Relaxed structures from a DFT study of F on O's site in amorphous Ga-Zn oxide (Ga:Zn = 5:1)

They can include metastable forms and reference structures, such as a clean host or a free molecule. Learned potentials proposed many of the starting structures, and made any amorphous part.

A periodic cell (FGa60O101Zn12, charge +1), relaxed in r2SCAN:
174
Lattice="12.7802 0 0 0 12.7802 0 0 0 12.7802" pbc="T T T"
O 9.962 12.471 0.052
O 0.689 2.695 0.188
Ga 9.237 10.718 0.191
O 0.216 9.903 0.388
O 3.023 1.442 0.515
O 10.976 4.565 0.546
Ga 0.526 8.074 0.487
Ga 4.999 8.429 0.457
O 5.725 12.58 0.465
Zn 8.237 7.379 0.591
Ga 1.171 11.381 0.673
Ga 11.761 2.875 0.803
Ga 3.929 12.683 0.817
O 2.57 4.823 0.907
O 4.449 6.768 0.926
O 9.455 9.057 0.922
O 8.417 1.532 1.116
Ga 5.721 5.444 1.419
Zn 2.273 3.023 1.49
F 6.733 3.829 1.488
O 2.045 7.822 1.454
O 12.005 7.31 1.561
O 8.201 11.621 1.767
Ga 9.609 0.24 1.913
O 11.153 1.509 1.974
Ga 3.066 6.181 2.055
O 7.082 6.503 2.145
O 5.147 9.251 2.118
Ga 6.578 12.616 2.088
Ga 11.396 5.555 2.211
O 9.679 6.49 2.229
Ga 10.454 8.202 2.159
O 1.112 12.429 2.174
Ga 7.8 2.598 2.488
O 12.317 3.869 2.486
O 10.877 11.697 2.501
O 3.883 12.209 2.566
Ga 12.267 0.092 2.849
O 6.294 1.556 2.805
O 4.514 5.117 2.813
O 8.915 3.924 3.07
Ga 1.823 8.429 3.191
Ga 4.386 10.52 3.236
Zn 6.224 8.018 3.299
O 2.153 2.397 3.409
Ga 8.355 5.705 3.383
Zn 7.909 10.622 3.537
Zn 2.464 0.317 3.56
O 9.002 1.14 3.586
Zn 10.337 2.65 3.61
O 2.618 9.998 3.6
O 6.226 11.604 3.603
O 2.305 6.676 3.681
Ga 0.319 2.981 3.906
O 7.851 8.8 3.925
O 10.537 8.953 3.858
O 11.668 6.053 4.069
Ga 10.793 10.799 4.144
O 12.509 1.266 4.244
O 0.378 8.867 4.185
Ga 5.59 1.81 4.488
Ga 5.104 5.268 4.567
O 4.679 3.352 4.707
O 6.946 5.065 4.741
O 5.109 7.177 4.668
O 12.348 11.538 4.691
Ga 11.978 7.706 4.896
O 9.225 11.359 4.884
O 4.495 0.459 5.044
Ga 2.856 3.284 5.027
O 9.012 6.569 5.008
O 4.871 10.072 5.032
O 11.252 3.459 5.077
O 1.143 4.198 5.056
Zn 1.274 10.482 5.073
Ga 8.598 0.433 5.294
Ga 9.049 8.43 5.312
O 1.841 12.498 5.382
O 7.164 1.915 5.463
Ga 2.086 6.328 5.461
Ga 12.204 5.031 5.614
Ga 5.542 11.732 5.576
Ga 0.014 0.228 5.865
O 3.461 5.134 5.949
Ga 4.491 8.441 5.861
O 0.372 6.603 6.068
Ga 7.969 5.674 6.195
O 2.684 7.968 6.166
O 7.234 12.192 6.238
O 10.811 8.239 6.261
O 9.919 1.082 6.425
O 2.83 2.188 6.497
Ga 3.197 0.324 6.551
O 12.758 1.892 6.809
Ga 11.043 2.707 6.791
O 8.154 9.186 6.813
Ga 7.142 2.949 6.939
O 8.572 4.162 7.037
O 0.985 10.066 7.056
O 4.492 11.917 7.188
Ga 7.995 10.952 7.345
O 11.683 4.492 7.371
O 11.857 12.227 7.354
O 5.713 4.057 7.482
O 5.04 8.499 7.529
O 7.282 6.691 7.583
Ga 3.881 4.517 7.689
Ga 1.73 8.502 7.657
Ga 1.425 2.195 7.896
Ga 11.266 8.042 8.034
O 2.007 0.405 8.08
Ga 6.756 8.537 8.095
Ga 10.379 0.311 8.181
Ga 12.503 10.771 8.21
O 2.38 3.775 8.437
O 7.71 2.132 8.476
O 10.44 2.263 8.543
O 0.253 7.719 8.532
O 6.627 10.491 8.532
Ga 6.27 5.558 8.611
O 9.195 11.663 8.577
O 11.081 9.697 8.817
O 4.49 5.82 8.885
O 10.434 6.676 8.925
Ga 5.093 11.467 8.901
Zn 8.951 3.678 8.961
Ga 11.618 5.269 9.04
O 2.61 8.144 9.242
O 3.404 10.983 9.643
Ga 2.011 12.192 9.604
O 0.427 2.578 9.687
O 8.387 8.764 9.715
O 5.316 0.33 9.757
Ga 6.741 1.447 9.801
O 0.58 11.051 9.837
O 7.516 5.033 9.852
O 5.987 7.859 9.875
Ga 9.54 10.291 9.903
O 11.201 0.389 9.976
O 0.439 5.411 9.987
Zn 8.834 6.885 10.045
Ga 4.16 7.439 9.982
Ga 1.586 3.983 10.122
Ga 1.289 7.098 10.147
Ga 11.426 2.292 10.153
O 10.554 4.222 10.216
O 5.752 2.772 10.634
O 2.474 0.784 10.736
Zn 4.05 1.895 10.747
Ga 6.89 9.2 10.949
O 7.915 0.754 11.04
O 2.901 6.303 10.963
O 5.622 10.644 11.006
Zn 12.552 9.746 11.101
O 2.945 3.518 11.227
Ga 6.746 4.129 11.34
Ga 3.815 10.4 11.334
O 10.791 10.563 11.326
O 8.187 10.639 11.444
O 0.315 7.925 11.453
Ga 11.345 12.371 11.6
O 3.909 8.654 11.745
Zn 6.764 12.082 11.653
O 8.406 3.522 11.903
Ga 9.827 4.765 11.931
O 9.032 6.391 11.886
O 10.817 2.125 11.961
Ga 3.56 5.047 12.119
Ga 1.487 1.284 12.178
Ga 8.971 1.715 12.169
O 0.275 12.613 12.31
O 5.455 4.945 12.35
O 6.736 8.379 12.608
O 2.932 11.333 12.715

A periodic cell (FGa60O101Zn12, charge +1), relaxed in HSE06:
174
Lattice="12.7802 0 0 0 12.7802 0 0 0 12.7802" pbc="T T T"
O 9.979 12.453 0.07
O 0.685 2.678 0.192
Ga 9.235 10.719 0.209
O 0.238 9.892 0.373
O 3.018 1.428 0.519
O 10.98 4.564 0.544
Ga 0.515 8.062 0.479
Ga 5.012 8.433 0.455
O 5.723 12.59 0.491
Zn 8.246 7.388 0.577
Ga 1.175 11.374 0.665
Ga 11.76 2.877 0.802
Ga 3.929 12.678 0.832
O 2.59 4.821 0.9
O 4.457 6.785 0.944
O 9.46 9.062 0.938
O 8.434 1.543 1.119
Ga 5.718 5.452 1.419
Zn 2.278 3.021 1.48
F 6.716 3.822 1.482
O 2.018 7.795 1.457
O 11.994 7.308 1.558
O 8.2 11.634 1.775
Ga 9.608 0.244 1.919
O 11.155 1.512 1.973
Ga 3.067 6.179 2.048
O 7.086 6.5 2.139
O 5.155 9.262 2.111
Ga 6.575 12.616 2.109
Ga 11.393 5.556 2.212
O 9.681 6.487 2.239
Ga 10.451 8.197 2.173
O 1.098 12.413 2.167
Ga 7.795 2.6 2.479
O 12.303 3.865 2.489
O 10.876 11.708 2.518
O 3.869 12.192 2.573
Ga 12.262 0.102 2.833
O 6.304 1.557 2.822
O 4.516 5.12 2.806
O 8.896 3.925 3.074
Ga 1.806 8.407 3.188
Ga 4.367 10.506 3.234
Zn 6.226 8.021 3.296
O 2.146 2.397 3.402
Ga 8.349 5.708 3.384
Zn 2.446 0.314 3.555
O 8.998 1.143 3.592
Zn 10.321 2.66 3.611
O 2.608 9.968 3.594
Zn 7.91 10.631 3.554
O 6.223 11.604 3.611
O 2.309 6.665 3.678
Ga 0.314 2.971 3.9
O 7.845 8.809 3.943
O 10.532 8.958 3.862
O 11.658 6.043 4.074
Ga 10.797 10.8 4.149
O 12.524 1.252 4.237
O 0.369 8.84 4.186
Ga 5.592 1.82 4.5
Ga 5.096 5.272 4.557
O 4.668 3.358 4.696
O 6.932 5.076 4.74
O 5.1 7.179 4.661
O 12.348 11.523 4.709
Ga 11.97 7.689 4.903
O 9.234 11.366 4.882
O 4.503 0.466 5.045
Ga 2.849 3.277 5.019
O 1.139 4.184 5.047
O 8.991 6.572 5.01
O 4.853 10.08 5.024
O 11.26 3.44 5.078
Zn 1.265 10.464 5.069
Ga 8.602 0.43 5.3
Ga 9.041 8.428 5.321
O 1.843 12.487 5.382
O 7.152 1.908 5.489
Ga 2.086 6.327 5.457
Ga 12.209 5.015 5.608
Ga 5.542 11.735 5.566
Ga 4.479 8.445 5.844
Ga 0.021 0.215 5.861
O 3.452 5.132 5.949
O 0.371 6.583 6.059
Ga 7.949 5.678 6.192
O 2.68 7.961 6.168
O 7.239 12.174 6.23
O 10.805 8.223 6.262
O 9.917 1.077 6.435
Ga 3.199 0.32 6.541
O 2.823 2.178 6.48
O 12.766 1.877 6.803
Ga 11.06 2.69 6.793
O 8.149 9.188 6.823
Ga 7.135 2.948 6.957
O 8.544 4.175 7.044
O 0.988 10.058 7.059
O 4.496 11.923 7.178
O 11.679 4.483 7.364
Ga 7.988 10.951 7.359
O 11.868 12.23 7.363
O 5.703 4.054 7.49
O 5.033 8.512 7.505
O 7.262 6.694 7.577
Ga 3.88 4.532 7.686
Ga 1.738 8.502 7.659
Ga 1.433 2.185 7.883
Ga 11.281 8.04 8.029
O 2.025 0.407 8.08
Ga 6.734 8.54 8.085
Ga 10.386 0.303 8.183
Ga 12.511 10.769 8.207
O 2.397 3.755 8.433
O 7.701 2.149 8.498
O 10.444 2.255 8.54
O 0.264 7.712 8.522
O 6.617 10.495 8.537
Ga 6.271 5.551 8.606
O 9.202 11.654 8.577
O 11.093 9.693 8.807
O 4.495 5.832 8.877
O 10.454 6.674 8.921
Ga 5.093 11.49 8.891
Zn 8.954 3.684 8.957
Ga 11.627 5.262 9.032
O 2.611 8.144 9.242
Ga 2.019 12.196 9.602
O 5.311 0.353 9.733
O 0.418 2.582 9.669
O 8.399 8.78 9.735
O 3.42 11.001 9.654
Ga 6.739 1.456 9.82
O 0.595 11.05 9.826
O 7.502 5.04 9.857
O 5.981 7.895 9.861
Ga 9.554 10.291 9.905
O 11.194 0.39 9.986
O 0.454 5.406 9.965
Ga 4.164 7.451 9.979
Ga 11.425 2.287 10.149
Ga 1.584 3.969 10.104
Zn 8.866 6.911 10.051
Ga 1.297 7.093 10.144
O 10.558 4.223 10.21
O 2.459 0.792 10.734
Zn 4.043 1.901 10.732
O 5.754 2.773 10.66
Ga 6.893 9.22 10.944
O 2.916 6.316 10.963
O 5.636 10.666 11.025
O 7.909 0.769 11.06
Zn 12.564 9.743 11.095
O 2.94 3.527 11.214
Ga 6.741 4.141 11.342
Ga 3.834 10.414 11.338
O 10.803 10.563 11.313
O 0.318 7.913 11.446
O 8.197 10.646 11.463
Ga 11.341 12.364 11.602
O 3.929 8.671 11.746
Zn 6.783 12.086 11.691
O 8.403 3.542 11.907
Ga 9.837 4.767 11.925
O 9.057 6.395 11.882
O 10.807 2.136 11.956
Ga 3.559 5.046 12.107
Ga 1.486 1.268 12.188
Ga 8.966 1.743 12.172
O 0.274 12.603 12.308
O 5.451 4.961 12.351
O 6.741 8.38 12.593
O 2.938 11.341 12.713

A periodic cell (FGa60O101Zn12, charge -1), relaxed in r2SCAN:
174
Lattice="12.7802 0 0 0 12.7802 0 0 0 12.7802" pbc="T T T"
O 0.726 2.798 0.099
O 10.014 12.493 0.11
Ga 9.214 10.781 0.21
O 0.217 9.978 0.365
O 11.026 4.647 0.534
Ga 0.604 8.17 0.518
Ga 4.983 8.486 0.549
O 5.718 12.54 0.477
O 2.991 1.527 0.565
Zn 8.226 7.394 0.574
Ga 1.149 11.486 0.606
O 2.68 4.924 0.699
Ga 11.821 2.965 0.798
Ga 3.928 0.017 0.852
O 9.438 9.093 0.895
O 4.577 6.825 1.145
O 8.441 1.568 1.16
Zn 2.266 3.164 1.403
F 6.718 3.762 1.494
Ga 5.748 5.392 1.452
O 12.036 7.371 1.52
O 2.07 7.857 1.529
O 8.232 11.638 1.806
Ga 9.615 0.303 1.954
O 11.192 1.603 1.997
Ga 3.089 6.162 1.998
O 7.132 6.476 2.119
Ga 10.481 8.264 2.115
Ga 6.577 12.566 2.1
Ga 11.427 5.624 2.213
O 9.72 6.548 2.237
O 5.308 9.261 2.211
O 1.083 12.354 2.212
O 12.336 3.969 2.514
Ga 7.798 2.584 2.578
O 10.898 11.836 2.557
O 3.945 12.158 2.555
O 6.308 1.486 2.841
O 4.524 4.954 2.848
Ga 12.3 0.239 2.871
O 8.981 3.937 2.969
O 2.135 2.958 3.309
Ga 8.392 5.679 3.344
Zn 6.351 7.992 3.28
Ga 1.981 8.461 3.275
Ga 4.601 10.521 3.339
Zn 10.403 2.746 3.591
Zn 7.933 10.605 3.608
O 6.249 11.544 3.628
O 8.989 1.238 3.653
O 2.441 6.665 3.658
O 2.784 10.048 3.7
Zn 2.39 12.235 3.67
O 10.683 9.05 3.767
O 7.983 8.762 3.933
Ga 0.399 3.185 4.022
O 11.653 6.168 4.103
Ga 10.738 10.885 4.149
O 12.737 1.363 4.248
O 0.492 8.921 4.184
Ga 5.378 1.754 4.434
O 6.945 4.862 4.492
Ga 5.188 5.381 4.529
Ga 3.347 2.984 4.697
O 5.26 7.211 4.71
Ga 11.944 7.853 4.822
O 12.278 11.604 4.752
O 9.177 11.435 4.897
O 8.868 6.421 5.048
O 4.448 0.236 5.097
O 11.305 3.535 5.065
O 1.028 4.466 5.241
O 4.978 9.98 5.212
Ga 2.079 6.021 5.336
Zn 1.065 10.421 5.297
Ga 8.497 0.511 5.358
Ga 8.927 8.239 5.432
O 6.908 1.822 5.545
O 1.777 12.297 5.527
O 3.712 4.773 5.683
Ga 12.118 5.183 5.705
Ga 5.497 11.661 5.832
Ga 12.717 0.296 5.893
Ga 4.436 8.338 5.922
O 0.396 6.83 6.045
O 2.562 2.13 6.174
Ga 7.922 5.227 6.155
O 2.738 7.619 6.16
O 10.699 8.241 6.209
O 7.209 12.168 6.329
O 9.861 1.088 6.459
Ga 3.155 0.358 6.569
Ga 10.747 2.93 6.798
O 8.122 9.169 6.849
O 12.501 1.898 6.859
O 9.116 4.047 6.905
O 6.367 4.367 6.996
O 0.703 9.699 7.087
Ga 6.438 2.524 7.178
O 11.786 4.598 7.445
Ga 1.292 7.958 7.404
Ga 7.992 10.932 7.407
O 4.42 11.95 7.363
O 11.832 12.174 7.385
Ga 3.878 4.096 7.545
O 7.431 6.686 7.556
O 4.991 8.21 7.628
Ga 1.269 2.271 7.718
O 4.717 2.5 7.982
Ga 11.004 8.028 8.027
O 1.95 0.507 8.055
Ga 6.804 8.445 8.121
Ga 10.394 0.366 8.195
O 2.156 3.865 8.202
Ga 12.439 10.699 8.236
O 6.519 10.392 8.44
O 7.654 2.107 8.463
Ga 6.358 5.521 8.466
O 10.364 2.31 8.602
O 4.535 5.528 8.597
O 12.665 7.353 8.57
O 9.167 11.678 8.627
Zn 8.897 3.703 8.811
O 10.206 6.637 8.884
O 2.422 7.886 8.923
O 10.998 9.66 8.861
Ga 5.08 11.424 9.037
Ga 11.733 5.53 9.051
Ga 4.186 7.313 9.239
Ga 1.978 12.273 9.585
O 0.422 2.543 9.69
O 8.319 8.782 9.748
O 3.341 11.015 9.725
O 7.531 4.981 9.791
O 5.953 7.745 9.847
O 0.561 11.085 9.811
O 5.509 0.231 9.911
Ga 6.877 1.445 9.928
O 11.191 0.46 9.98
Ga 1.577 3.942 9.999
Zn 8.687 6.828 10.021
Ga 9.493 10.323 9.969
Zn 4.134 2.012 10.108
Ga 11.409 2.416 10.152
O 10.706 4.332 10.236
O 0.537 5.423 10.162
Ga 1.477 7.036 10.287
O 2.571 0.883 10.644
O 5.859 2.734 10.754
O 3.21 6.459 10.816
Ga 6.825 9.137 10.946
O 5.567 10.557 10.946
O 3.078 3.587 10.959
O 8.04 0.726 11.125
Zn 12.556 9.782 11.108
O 10.798 10.624 11.327
Ga 6.812 4.151 11.35
Ga 3.751 10.445 11.427
O 0.478 8.002 11.465
O 8.145 10.657 11.473
Zn 6.694 12.087 11.618
Ga 11.345 12.459 11.598
O 8.477 3.576 11.914
Ga 9.909 4.826 11.884
Ga 3.692 5.075 11.91
O 8.99 6.399 11.874
O 10.857 2.165 11.993
Ga 1.586 1.393 12.087
Ga 9.021 1.785 12.227
O 3.651 8.866 12.187
O 5.536 5.021 12.345
O 0.3 12.74 12.267
O 6.694 8.379 12.612
O 2.881 11.558 12.677

A periodic cell (FGa60O101Zn12, charge -1), relaxed in HSE06:
174
Lattice="12.7802 0 0 0 12.7802 0 0 0 12.7802" pbc="T T T"
O 0.725 2.782 0.108
O 10.028 12.475 0.12
Ga 9.201 10.783 0.222
O 0.235 9.969 0.35
O 11.03 4.655 0.529
Ga 0.598 8.16 0.511
O 5.714 12.543 0.489
O 2.991 1.519 0.565
Zn 8.23 7.399 0.56
Ga 4.993 8.482 0.556
Ga 1.148 11.482 0.596
O 2.692 4.922 0.703
Ga 11.82 2.978 0.79
Ga 3.927 0.014 0.863
O 9.438 9.098 0.902
O 4.578 6.822 1.142
O 8.455 1.574 1.159
Zn 2.273 3.16 1.401
F 6.704 3.753 1.506
Ga 5.747 5.391 1.455
O 12.025 7.371 1.511
O 2.048 7.836 1.534
O 8.235 11.647 1.808
Ga 9.617 0.307 1.953
O 11.194 1.618 1.984
Ga 3.094 6.164 1.996
O 7.135 6.471 2.116
Ga 10.478 8.263 2.116
Ga 6.576 12.558 2.106
Ga 11.425 5.63 2.211
O 9.722 6.548 2.247
O 5.314 9.25 2.218
O 1.069 12.346 2.2
O 12.326 3.975 2.514
Ga 7.8 2.576 2.576
O 10.909 11.865 2.572
O 3.94 12.146 2.557
Ga 12.302 0.273 2.84
O 4.527 4.963 2.849
O 6.319 1.475 2.851
O 8.967 3.936 2.973
O 2.132 2.961 3.311
Ga 8.388 5.678 3.344
Zn 6.359 7.987 3.291
Ga 1.976 8.457 3.271
Ga 4.6 10.511 3.335
Zn 10.398 2.756 3.588
Zn 7.933 10.608 3.624
O 6.242 11.529 3.617
O 8.991 1.243 3.652
O 2.457 6.671 3.659
O 10.705 9.065 3.749
O 2.784 10.038 3.679
Zn 2.371 12.194 3.658
Ga 0.396 3.187 4.017
O 7.986 8.765 3.955
O 11.651 6.171 4.104
Ga 10.747 10.893 4.144
O 12.736 1.361 4.238
O 0.5 8.907 4.199
Ga 5.385 1.74 4.441
O 6.94 4.868 4.497
Ga 5.186 5.379 4.53
Ga 3.343 2.979 4.697
O 5.26 7.206 4.716
Ga 11.935 7.854 4.818
O 12.273 11.587 4.787
O 9.187 11.448 4.879
O 8.854 6.42 5.049
O 4.456 0.227 5.103
O 11.314 3.532 5.063
O 1.03 4.473 5.228
O 4.959 9.979 5.213
Ga 2.076 6.027 5.327
Zn 1.045 10.41 5.319
Ga 8.505 0.506 5.357
Ga 8.909 8.229 5.455
O 1.775 12.289 5.523
O 6.906 1.804 5.561
O 3.713 4.767 5.683
Ga 12.123 5.182 5.699
Ga 5.491 11.651 5.841
Ga 12.718 0.292 5.886
Ga 4.431 8.332 5.919
O 0.396 6.828 6.04
O 2.569 2.12 6.173
Ga 7.924 5.22 6.152
O 2.736 7.612 6.164
O 10.688 8.236 6.201
O 7.213 12.139 6.312
O 9.855 1.086 6.468
Ga 3.151 0.346 6.559
O 12.511 1.894 6.846
Ga 10.756 2.931 6.797
O 9.123 4.047 6.898
O 8.114 9.171 6.864
O 6.383 4.368 6.997
O 0.7 9.69 7.105
Ga 6.441 2.528 7.181
O 11.781 4.604 7.434
Ga 1.288 7.95 7.404
Ga 7.981 10.931 7.425
O 4.42 11.952 7.367
O 11.842 12.186 7.403
Ga 3.876 4.097 7.541
O 7.427 6.691 7.558
O 4.988 8.206 7.621
Ga 1.275 2.258 7.712
O 4.727 2.517 7.982
Ga 11.006 8.029 8.017
O 1.958 0.503 8.053
Ga 6.791 8.445 8.124
Ga 10.397 0.367 8.197
O 2.16 3.847 8.199
Ga 12.436 10.7 8.24
O 6.507 10.394 8.445
O 7.645 2.117 8.475
Ga 6.361 5.52 8.459
O 10.373 2.31 8.596
O 4.54 5.531 8.584
O 12.659 7.345 8.557
O 9.168 11.672 8.628
Zn 8.898 3.702 8.799
O 10.995 9.658 8.849
O 10.211 6.642 8.878
O 2.42 7.867 8.919
Ga 11.736 5.535 9.04
Ga 5.077 11.433 9.042
Ga 4.187 7.309 9.227
Ga 1.98 12.276 9.584
O 0.414 2.547 9.682
O 3.346 11.026 9.739
O 7.519 4.986 9.79
O 5.945 7.765 9.838
O 8.317 8.794 9.76
O 0.568 11.086 9.805
O 5.517 0.233 9.914
Ga 6.874 1.453 9.937
O 11.172 0.469 9.992
Ga 1.573 3.935 9.987
Zn 8.696 6.839 10.017
Ga 9.495 10.322 9.971
Zn 4.13 2.024 10.125
Ga 11.407 2.418 10.149
O 0.547 5.423 10.141
O 10.712 4.338 10.232
Ga 1.49 7.026 10.293
O 2.554 0.892 10.641
O 5.859 2.737 10.763
O 3.222 6.464 10.818
Ga 6.821 9.148 10.944
O 3.072 3.604 10.953
O 5.569 10.565 10.953
O 8.034 0.746 11.138
Zn 12.564 9.776 11.103
Ga 6.808 4.159 11.347
O 10.806 10.622 11.31
Ga 3.76 10.455 11.438
O 0.485 7.991 11.462
O 8.149 10.665 11.482
Zn 6.695 12.096 11.626
Ga 11.339 12.448 11.595
O 8.472 3.595 11.916
Ga 9.915 4.83 11.877
Ga 3.694 5.079 11.911
O 9.006 6.405 11.867
O 10.845 2.186 11.989
Ga 1.583 1.38 12.097
Ga 9.016 1.811 12.228
O 3.659 8.891 12.216
O 0.295 12.733 12.264
O 5.535 5.016 12.351
O 6.693 8.38 12.602
O 2.879 11.57 12.675

A periodic cell (Ga60O102Zn12), relaxed in r2SCAN:
174
Lattice="12.7802 0 0 0 12.7802 0 0 0 12.7802" pbc="T T T"
O 9.905 12.346 0.098
O 0.25 9.983 0.348
Ga 9.026 10.707 0.255
O 0.681 2.462 0.387
O 5.746 12.338 0.355
O 3.538 1.662 0.463
O 11.068 4.654 0.464
Zn 8.205 7.424 0.498
Ga 0.574 8.161 0.527
Ga 4.966 8.368 0.58
Ga 1.149 11.522 0.56
Ga 11.715 2.89 0.819
Ga 3.976 12.738 0.788
O 4.406 6.649 0.88
O 9.43 9.048 0.888
O 2.427 4.838 1.058
O 8.293 1.546 1.177
Zn 2.361 2.909 1.384
O 2.073 7.893 1.543
O 12.031 7.375 1.557
Ga 5.721 5.324 1.657
O 8.181 11.597 1.829
Ga 9.565 0.27 1.892
O 11.113 1.459 1.954
O 7.11 6.558 1.972
Ga 6.555 12.564 1.997
Ga 10.459 8.231 2.128
O 1.059 12.424 2.149
Ga 11.434 5.568 2.186
Ga 3.026 6.192 2.164
O 9.732 6.502 2.201
O 5.046 9.084 2.269
O 12.263 3.835 2.464
O 3.859 12.185 2.515
O 10.767 11.716 2.608
O 6.261 1.478 2.743
Ga 7.8 2.625 2.711
O 9.219 3.862 2.786
Ga 12.217 0.067 2.854
O 4.4 5.161 2.955
Ga 8.394 5.531 3.124
O 6.795 4.327 3.15
O 2.201 2.333 3.324
Zn 6.318 7.936 3.317
Ga 1.95 8.543 3.274
Ga 4.487 10.531 3.313
Zn 2.437 0.253 3.545
O 6.158 11.514 3.523
O 8.958 1.204 3.627
Zn 10.48 2.624 3.63
Zn 7.875 10.635 3.644
Ga 0.432 2.938 3.757
O 2.436 6.827 3.813
O 7.954 8.777 3.803
O 2.748 10.072 3.811
O 10.578 8.938 3.863
O 11.755 6.04 4.032
O 12.46 1.311 4.214
O 0.438 8.937 4.202
Ga 10.735 10.8 4.229
Ga 5.526 1.62 4.416
O 4.685 3.202 4.634
Ga 5.41 4.985 4.584
O 5.445 6.926 4.748
O 12.295 11.571 4.713
O 1.151 4.169 4.915
O 8.624 6.353 4.879
Ga 12.156 7.643 4.854
Ga 2.885 3.334 4.951
O 4.484 0.279 5.08
O 11.191 3.55 5.135
Ga 9.149 8.191 5.115
Zn 1.26 10.55 5.138
O 9.192 11.34 5.071
O 5.119 9.859 5.174
Ga 8.47 0.687 5.363
O 7.072 2.02 5.402
O 1.77 12.498 5.389
Ga 12.319 4.984 5.61
Ga 2.283 6.315 5.568
Ga 5.51 11.584 5.786
Ga 12.7 0.298 5.868
O 3.431 4.945 6.036
O 0.527 6.58 6.033
Ga 4.793 8.18 5.957
O 6.504 4.716 6.202
O 10.842 7.865 6.171
O 7.184 12.293 6.159
O 2.601 2.098 6.253
O 9.872 1.137 6.443
O 2.97 7.885 6.369
Ga 3.166 0.315 6.548
Ga 8.174 5.523 6.462
O 8.456 9.159 6.601
O 12.55 1.892 6.892
Ga 6.516 2.954 6.914
Ga 10.76 2.954 6.856
Ga 8.264 11.001 6.932
O 9.211 4.207 7.117
O 1.03 10.012 7.067
O 4.376 11.827 7.258
O 11.834 12.205 7.35
O 11.936 4.484 7.447
Ga 1.372 2.203 7.645
O 5.583 7.872 7.565
O 4.886 2.732 7.655
Ga 1.849 8.505 7.716
Ga 3.848 4.198 7.794
O 7.813 6.693 7.923
Ga 11.358 7.97 7.944
Ga 7.231 8.629 7.893
O 6.643 10.442 7.997
O 1.981 0.464 8.076
Ga 10.392 0.364 8.168
Ga 12.523 10.758 8.185
O 7.538 2.364 8.342
O 9.19 11.652 8.438
O 2.144 3.658 8.467
O 0.344 7.712 8.521
O 10.351 2.275 8.609
O 11.053 9.657 8.604
Ga 6.108 6.242 8.746
O 4.454 5.539 8.856
Ga 5.211 11.341 8.877
Zn 8.771 3.761 8.954
O 10.553 6.73 9.004
Ga 11.598 5.24 9.071
O 2.659 8.165 9.351
O 8.266 8.801 9.601
Ga 2.045 12.263 9.607
Ga 6.643 1.586 9.693
Ga 9.543 10.285 9.744
O 3.41 11.046 9.652
O 5.669 0.083 9.794
O 7.284 5.046 9.829
Zn 8.788 6.765 9.839
O 0.605 11.075 9.792
O 11.085 0.408 10.007
O 0.403 5.406 10.06
Ga 1.505 3.951 10.176
O 10.436 4.262 10.242
Ga 1.252 7.084 10.168
O 5.864 7.55 10.177
Ga 11.175 2.322 10.263
O 0.261 2.521 10.316
Ga 4.045 7.534 10.391
O 5.612 10.454 10.675
O 2.453 0.808 10.833
O 5.659 2.716 10.753
O 7.934 0.972 10.958
Ga 6.882 9.123 10.952
O 2.854 6.336 11.133
Zn 12.597 9.79 11.095
O 10.776 10.497 11.136
Zn 3.968 2.046 11.348
O 2.84 3.66 11.346
Ga 6.605 4.176 11.332
Ga 3.84 10.485 11.331
O 8.124 10.64 11.411
Zn 6.759 12.15 11.393
O 0.365 7.975 11.486
Ga 11.172 12.28 11.564
Ga 0.992 1.435 11.718
O 9.021 6.52 11.761
O 3.853 8.769 11.914
Ga 9.785 4.883 11.961
O 10.637 2.182 12.069
O 8.269 3.74 12.105
Ga 8.77 1.924 12.242
O 0.118 12.615 12.189
Ga 3.517 5.106 12.347
O 5.414 4.607 12.694
O 6.681 8.518 12.676
O 2.928 11.432 12.672
